Relaxed structures: K2Na3AuO4

In K2Na3AuO4, one K atom in 6 was replaced by Ca or Rb. All runs used one cell of 30 atoms, in which the atoms and the lattice relaxed.

K2Na3AuO4 (C2/m), relaxed in r2SCAN (our DFT code):
{"group": "C2/m", "cell": {"a": 5.753, "b": 10.551, "c": 5.901, "beta": 112.65}, "sites": [["Au", "2d", 0, 0.5, 0.5], ["K", "4g", 0, 0.3163, 0], ["Na", "2a", 0, 0, 0], ["Na", "4h", 0, 0.197, 0.5], ["O", "8j", 0.2437, 0.3651, 0.707]]}

K2Na3AuO4 (C2/m), relaxed in PBEsol (our DFT code):
{"group": "C2/m", "cell": {"a": 5.786, "b": 10.5, "c": 5.877, "beta": 112.49}, "sites": [["Au", "2d", 0, 0.5, 0.5], ["K", "4g", 0, 0.3141, 0], ["Na", "2a", 0, 0, 0], ["Na", "4h", 0, 0.1953, 0.5], ["O", "8j", 0.2403, 0.3651, 0.7077]]}

K2Na3AuO4 (C2/m), relaxed in SOGGA (VASP):
{"group": "C2/m", "cell": {"a": 5.788, "b": 10.495, "c": 5.875, "beta": 112.54}, "sites": [["Au", "2d", 0, 0.5, 0.5], ["K", "4g", 0, 0.3149, 0], ["Na", "2a", 0, 0, 0], ["Na", "4h", 0, 0.1949, 0.5], ["O", "8j", 0.2403, 0.3652, 0.7072]]}

K2Na3AuO4 (C2/m), relaxed in r2SCAN+D3(BJ) (our DFT code):
{"group": "C2/m", "cell": {"a": 5.685, "b": 10.477, "c": 5.883, "beta": 112.65}, "sites": [["Au", "2d", 0, 0.5, 0.5], ["K", "4g", 0, 0.3178, 0], ["Na", "2a", 0, 0, 0], ["Na", "4h", 0, 0.196, 0.5], ["O", "8j", 0.2454, 0.3646, 0.708]]}

K2Na3AuO4 (C2/m), relaxed in r2SCAN0 (our DFT code):
{"group": "C2/m", "cell": {"a": 5.703, "b": 10.521, "c": 5.855, "beta": 112.63}, "sites": [["Au", "2d", 0, 0.5, 0.5], ["K", "4g", 0, 0.3157, 0], ["Na", "2a", 0, 0, 0], ["Na", "4h", 0, 0.1983, 0.5], ["O", "8j", 0.2427, 0.3663, 0.7054]]}

K2Na3AuO4 (C2/m), relaxed in HSE06 (our DFT code):
{"group": "C2/m", "cell": {"a": 5.779, "b": 10.6, "c": 5.888, "beta": 112.5}, "sites": [["Au", "2d", 0, 0.5, 0.5], ["K", "4g", 0, 0.3148, 0], ["Na", "2a", 0, 0, 0], ["Na", "4h", 0, 0.1987, 0.5], ["O", "8j", 0.2406, 0.3667, 0.7054]]}

Ca substituting for K in K2Na3AuO4 (C2/m), 1 in 6, spin-polarized, relaxed in r2SCAN (our DFT code):
30
Lattice="-0.7045 -5.2225 -5.4255 -0.7045 5.2225 -5.4255 8.0282 0 -5.3919" pbc="T T T"
O 3.606 1.407 -12.441
O 3.246 -1.49 -12.107
K 7.15 1.868 -10.921
K 4.328 3.359 -10.864
Na 4.317 0.021 -10.759
K 4.587 -3.355 -10.724
O -0.242 -1.49 -9.573
O 5.297 -1.332 -9.224
O -0.602 1.407 -9.239
O 5.228 1.513 -9.202
Au 0.472 -0.015 -8.163
Na 0.435 -3.176 -8.149
Na 6.221 -3.106 -8.11
Na 3.344 -2.065 -8.142
Au 6.221 0.093 -8.11
Na 3.274 2.046 -8.105
Na 0.365 3.158 -8.112
Na 6.221 3.241 -8.11
O 1.435 -1.455 -7.02
O 7.144 -1.332 -6.996
O 7.214 1.513 -7.018
O 1.338 1.499 -6.836
Na -0.609 -5.201 -5.495
K 2.206 -3.397 -5.414
K -0.62 -1.863 -5.39
Na 2.206 -0.079 -5.414
Ca 2.206 2.979 -5.414
O 3.075 1.499 -3.993
O 2.978 -1.455 -3.809
Au 3.941 -0.015 -2.666

Ca substituting for K in K2Na3AuO4 (C2/m), 1 in 6, spin-polarized, relaxed in PBEsol (our DFT code):
30
Lattice="-0.7105 -5.1901 -5.4143 -0.7105 5.1901 -5.4143 8.0718 0 -5.3776" pbc="T T T"
O 3.584 1.401 -12.415
O 3.225 -1.467 -12.089
K 7.207 1.87 -10.879
K 4.357 3.312 -10.839
K 4.589 -3.32 -10.717
Na 4.337 0.016 -10.74
O -0.212 -1.467 -9.544
O 5.343 -1.335 -9.213
O -0.571 1.401 -9.218
O 5.273 1.5 -9.188
Na 0.427 -3.176 -8.128
Na 6.253 -3.118 -8.091
Na 3.353 -2.023 -8.131
Au 0.478 -0.008 -8.14
Au 6.253 0.083 -8.091
Na 3.296 2.015 -8.09
Na 0.371 3.167 -8.088
Na 6.253 3.232 -8.091
O 1.415 -1.441 -7.002
O 7.163 -1.335 -6.969
O 7.232 1.5 -6.994
O 1.325 1.49 -6.817
Na -0.614 -5.174 -5.478
K 2.217 -3.355 -5.402
K -0.633 -1.878 -5.38
Na 2.217 -0.081 -5.402
Ca 2.217 2.959 -5.402
O 3.109 1.49 -3.987
O 3.019 -1.441 -3.802
Au 3.956 -0.008 -2.664

Ca substituting for K in K2Na3AuO4 (C2/m), 1 in 6, spin-polarized, relaxed in SOGGA (VASP):
30
Lattice="-0.7069 -5.1816 -5.41 -0.7069 5.1816 -5.41 8.0834 0 -5.38" pbc="T T T"
O 3.595 1.397 -12.417
O 3.234 -1.459 -12.09
K 7.22 1.861 -10.874
K 4.365 3.315 -10.837
K 4.603 -3.32 -10.716
Na 4.351 0.018 -10.738
O -0.201 -1.459 -9.53
O 5.356 -1.331 -9.209
O -0.562 1.397 -9.203
O 5.284 1.5 -9.184
Na 0.434 -3.18 -8.123
Na 6.265 -3.118 -8.09
Na 3.364 -2.013 -8.132
Au 0.488 -0.009 -8.133
Au 6.265 0.086 -8.09
Na 3.305 2.001 -8.087
Na 0.376 3.169 -8.078
Na 6.265 3.242 -8.09
O 1.425 -1.441 -7.004
O 7.174 -1.331 -6.971
O 7.245 1.5 -6.996
O 1.327 1.48 -6.816
Na -0.612 -5.164 -5.472
K 2.223 -3.361 -5.4
K -0.625 -1.866 -5.373
Na 2.223 -0.084 -5.4
Ca 2.223 2.958 -5.4
O 3.119 1.48 -3.984
O 3.022 -1.441 -3.796
Au 3.959 -0.009 -2.667

Ca substituting for K in K2Na3AuO4 (C2/m), 1 in 6, spin-polarized, relaxed in r2SCAN+D3(BJ) (our DFT code):
30
Lattice="-0.6945 -5.1858 -5.4009 -0.6945 5.1858 -5.4009 7.9483 0 -5.3718" pbc="T T T"
O 3.587 1.4 -12.381
O 3.239 -1.488 -12.059
K 7.07 1.838 -10.882
K 4.287 3.352 -10.814
K 4.556 -3.347 -10.673
Na 4.28 0.023 -10.713
O -0.255 -1.488 -9.525
O 5.243 -1.325 -9.191
O -0.603 1.4 -9.203
O 5.17 1.512 -9.167
Na 0.439 -3.168 -8.116
Na 6.161 -3.089 -8.077
Na 3.321 -2.045 -8.108
Au 0.47 -0.018 -8.128
Au 6.161 0.097 -8.077
Na 3.239 2.018 -8.068
Na 0.357 3.141 -8.075
Na 6.161 3.241 -8.077
Au 3.209 5.168 -8.055
O 1.436 -1.45 -6.989
O 7.078 -1.325 -6.964
O 7.151 1.512 -6.987
O 1.329 1.489 -6.806
Na -0.602 -5.163 -5.471
K 2.186 -3.384 -5.391
K -0.609 -1.833 -5.369
Na 2.186 -0.078 -5.391
Ca 2.186 2.97 -5.391
O 3.044 1.489 -3.976
O 2.936 -1.45 -3.793

Ca substituting for K in K2Na3AuO4 (C2/m), 1 in 6, spin-polarized, relaxed in r2SCAN0 (our DFT code):
30
Lattice="-0.7002 -5.2103 -5.3827 -0.7002 5.2103 -5.3827 7.9609 0 -5.3469" pbc="T T T"
O 3.572 1.394 -12.349
O 3.212 -1.477 -12.016
K 7.08 1.872 -10.843
K 4.284 3.345 -10.782
Na 4.277 0.021 -10.673
K 4.555 -3.339 -10.628
O -0.239 -1.477 -9.491
O -0.599 1.394 -9.157
O 5.252 -1.314 -9.138
O 5.186 1.499 -9.121
Na 0.423 -3.153 -8.082
Na 3.312 -2.074 -8.075
Au 0.465 -0.016 -8.097
Na 6.167 -3.083 -8.044
Au 6.167 0.095 -8.044
Na 3.25 2.057 -8.042
Na 0.361 3.137 -8.049
Na 6.167 3.217 -8.044
O 1.417 -1.444 -6.97
O 7.083 -1.314 -6.95
O 7.149 1.499 -6.968
O 1.321 1.482 -6.789
Na -0.604 -5.189 -5.451
K 2.187 -3.384 -5.371
Na 2.187 -0.081 -5.371
Ca 2.187 2.964 -5.371
K -0.611 -1.865 -5.342
O 3.053 1.482 -3.952
O 2.957 -1.444 -3.772
Au 3.908 -0.016 -2.645

Ca substituting for K in K2Na3AuO4 (C2/m), 1 in 6, spin-polarized, relaxed in HSE06 (our DFT code):
30
Lattice="-0.7123 -5.2495 -5.4282 -0.7123 5.2495 -5.4282 8.0482 0 -5.3857" pbc="T T T"
O 3.591 1.402 -12.451
O 3.21 -1.478 -12.108
K 7.168 1.894 -10.915
K 4.329 3.359 -10.867
Na 4.316 0.017 -10.759
K 4.584 -3.356 -10.727
O -0.218 -1.478 -9.577
O 5.317 -1.325 -9.215
O -0.6 1.402 -9.234
O 5.247 1.502 -9.19
Au 0.468 -0.011 -8.164
Na 0.427 -3.17 -8.149
Na 6.232 -3.109 -8.107
Na 3.341 -2.089 -8.142
Au 6.232 0.088 -8.107
Na 3.277 2.08 -8.107
Na 0.362 3.161 -8.114
Na 6.232 3.223 -8.107
O 1.421 -1.443 -7.028
O 7.147 -1.325 -6.999
O 7.217 1.502 -7.024
O 1.324 1.497 -6.841
Na -0.612 -5.232 -5.497
K 2.208 -3.405 -5.414
K -0.626 -1.89 -5.39
Na 2.208 -0.082 -5.414
Ca 2.208 2.974 -5.414
O 3.091 1.497 -3.987
O 2.995 -1.443 -3.8
Au 3.948 -0.011 -2.665

Rb substituting for K in K2Na3AuO4 (C2/m), 1 in 6, relaxed in r2SCAN (our DFT code):
30
Lattice="-0.6153 -5.2848 -5.4647 -0.6153 5.2848 -5.4647 8.0283 0 -5.5655" pbc="T T T"
O 3.792 -1.417 -12.65
O 3.717 1.429 -12.579
K 4.516 -3.353 -11.004
K 7.392 -1.955 -11.045
Na 4.568 -0.01 -11.023
K 4.553 3.329 -10.981
Na 7.376 5.275 -11.004
O 5.338 -1.449 -9.409
O 5.352 1.394 -9.41
O -0.491 -1.417 -9.276
O -0.416 1.429 -9.347
Au 3.422 -5.276 -8.263
Na 6.28 -3.219 -8.281
Au 6.28 -0.029 -8.281
Na 3.413 2.086 -8.261
Na 6.28 3.16 -8.281
Na 0.504 -3.199 -8.2
Na 3.4 -2.083 -8.23
Au 0.495 0.008 -8.198
Na 0.516 3.201 -8.231
O 7.222 -1.449 -7.153
O 7.208 1.394 -7.152
O 1.436 -1.417 -7.08
O 1.467 1.432 -7.111
K 2.266 -3.317 -5.498
Na 2.266 0.015 -5.498
K -0.6 1.932 -5.457
Rb 2.266 3.491 -5.498
O 3.096 -1.417 -3.917
O 3.065 1.432 -3.886

Rb substituting for K in K2Na3AuO4 (C2/m), 1 in 6, relaxed in PBEsol (our DFT code):
30
Lattice="-0.6431 -5.259 -5.4456 -0.6431 5.259 -5.4456 8.0611 0 -5.509" pbc="T T T"
O 3.741 -1.411 -12.579
O 3.668 1.422 -12.511
K 7.4 -1.969 -10.967
Na 4.551 -0.009 -10.958
K 4.505 -3.311 -10.939
K 4.534 3.29 -10.921
Na 7.384 5.25 -10.93
O 5.358 -1.44 -9.351
O 5.371 1.39 -9.354
O -0.438 1.422 -9.314
O -0.511 -1.411 -9.246
Au 3.409 -5.252 -8.214
Na 0.472 -3.201 -8.166
Na 6.289 -3.219 -8.221
Na 3.39 -2.056 -8.184
Au 0.465 0.007 -8.165
Au 6.289 -0.026 -8.221
Na 3.401 2.059 -8.214
Na 0.483 3.203 -8.195
Na 6.289 3.168 -8.221
O 7.219 -1.44 -7.091
O 1.424 1.425 -7.073
O 7.206 1.39 -7.089
O 1.395 -1.411 -7.043
K 2.258 -3.28 -5.467
Na 2.258 0.014 -5.467
Rb 2.258 3.434 -5.467
K -0.631 1.948 -5.44
O 3.122 -1.411 -3.891
O 3.092 1.425 -3.86

Rb substituting for K in K2Na3AuO4 (C2/m), 1 in 6, relaxed in SOGGA (VASP):
30
Lattice="-0.6408 -5.2566 -5.4429 -0.6408 5.2566 -5.4429 8.0612 0 -5.5095" pbc="T T T"
O 3.745 -1.409 -12.576
O 3.673 1.42 -12.51
K 7.403 -1.96 -10.965
Na 4.553 -0.009 -10.954
K 4.508 -3.318 -10.936
K 4.537 3.297 -10.918
Na 7.387 5.248 -10.928
O 5.359 -1.438 -9.346
O -0.435 1.42 -9.306
O 5.372 1.389 -9.348
O -0.507 -1.409 -9.24
Au 3.41 -5.249 -8.211
Na 0.476 -3.204 -8.162
Na 6.29 -3.222 -8.22
Na 3.393 -2.049 -8.182
Au 0.469 0.008 -8.162
Au 6.29 -0.026 -8.22
Na 3.403 2.053 -8.211
Na 0.486 3.208 -8.191
Na 6.29 3.171 -8.22
O 7.222 -1.438 -7.093
O 1.428 1.424 -7.073
O 7.209 1.389 -7.091
O 1.399 -1.409 -7.043
K 2.26 -3.288 -5.465
Na 2.26 0.014 -5.465
Rb 2.26 3.435 -5.465
K -0.629 1.939 -5.437
O 3.12 -1.409 -3.887
O 3.092 1.424 -3.858

Rb substituting for K in K2Na3AuO4 (C2/m), 1 in 6, relaxed in r2SCAN+D3(BJ) (our DFT code):
30
Lattice="-0.5972 -5.2476 -5.4485 -0.5972 5.2476 -5.4485 7.9435 0 -5.5661" pbc="T T T"
O 3.78 -1.412 -12.618
O 3.705 1.425 -12.547
K 4.481 -3.345 -10.984
K 7.324 -1.927 -11.03
Na 4.537 -0.011 -11.002
K 4.522 3.321 -10.959
Na 7.309 5.237 -10.988
O 5.284 -1.446 -9.399
O 5.298 1.388 -9.4
O -0.475 -1.412 -9.254
O -0.4 1.425 -9.326
Na 6.221 -3.209 -8.271
Au 6.221 -0.031 -8.271
Na 6.221 3.144 -8.271
Au 3.397 -5.238 -8.248
Na 0.514 -3.186 -8.178
Na 3.375 -2.056 -8.213
Au 0.505 0.01 -8.176
Na 3.388 2.061 -8.246
Na 0.527 3.191 -8.211
O 1.44 -1.412 -7.058
O 7.159 -1.446 -7.142
O 1.473 1.43 -7.089
O 7.145 1.388 -7.141
K 2.25 -3.31 -5.488
Na 2.25 0.015 -5.488
Rb 2.25 3.487 -5.488
K -0.579 1.902 -5.439
O 3.059 -1.412 -3.918
O 3.027 1.43 -3.887

Rb substituting for K in K2Na3AuO4 (C2/m), 1 in 6, relaxed in r2SCAN0 (our DFT code):
30
Lattice="-0.6097 -5.271 -5.4224 -0.6097 5.271 -5.4224 7.9567 0 -5.5226" pbc="T T T"
O 3.757 -1.401 -12.56
O 3.683 1.413 -12.491
K 7.326 -1.959 -10.961
K 4.476 -3.337 -10.919
Na 4.527 -0.009 -10.937
K 4.513 3.312 -10.896
Na 7.312 5.262 -10.92
O 5.292 -1.433 -9.328
O -0.411 1.413 -9.265
O 5.305 1.379 -9.329
O -0.485 -1.401 -9.196
Au 3.391 -5.263 -8.199
Na 6.224 -3.195 -8.217
Na 3.37 -2.093 -8.167
Au 6.224 -0.029 -8.217
Na 3.383 2.095 -8.197
Na 6.224 3.139 -8.217
Na 0.512 3.178 -8.167
Na 0.499 -3.176 -8.137
Au 0.491 0.008 -8.135
O 7.157 -1.433 -7.107
O 1.454 1.416 -7.064
O 7.143 1.379 -7.105
O 1.422 -1.402 -7.033
K 2.246 -3.303 -5.456
Na 2.246 0.014 -5.456
Rb 2.246 3.476 -5.456
K -0.594 1.934 -5.415
O 3.07 -1.402 -3.878
O 3.038 1.416 -3.847

Rb substituting for K in K2Na3AuO4 (C2/m), 1 in 6, relaxed in HSE06 (our DFT code):
30
Lattice="-0.6366 -5.3117 -5.4568 -0.6366 5.3117 -5.4568 8.0527 0 -5.5289" pbc="T T T"
O 3.755 -1.408 -12.623
O 3.682 1.419 -12.556
K 4.508 -3.354 -10.968
K 7.397 -1.981 -10.999
Na 4.553 -0.008 -10.986
Na 7.383 5.304 -10.962
K 4.539 3.331 -10.949
O 5.351 -1.437 -9.364
O 5.364 1.388 -9.366
O -0.509 -1.408 -9.252
O -0.435 1.419 -9.32
Au 3.411 -5.305 -8.236
Na 0.479 -3.196 -8.184
Na 6.286 -3.213 -8.245
Na 3.392 -2.115 -8.206
Au 0.472 0.007 -8.182
Au 6.286 -0.026 -8.245
Na 3.404 2.115 -8.235
Na 0.491 3.197 -8.212
Na 6.286 3.165 -8.245
O 1.405 -1.41 -7.071
O 7.222 -1.437 -7.127
O 1.437 1.421 -7.102
O 7.208 1.388 -7.124
K 2.26 -3.319 -5.481
Na 2.26 0.013 -5.481
K -0.625 1.958 -5.451
Rb 2.26 3.48 -5.481
O 3.114 -1.41 -3.89
O 3.083 1.421 -3.859
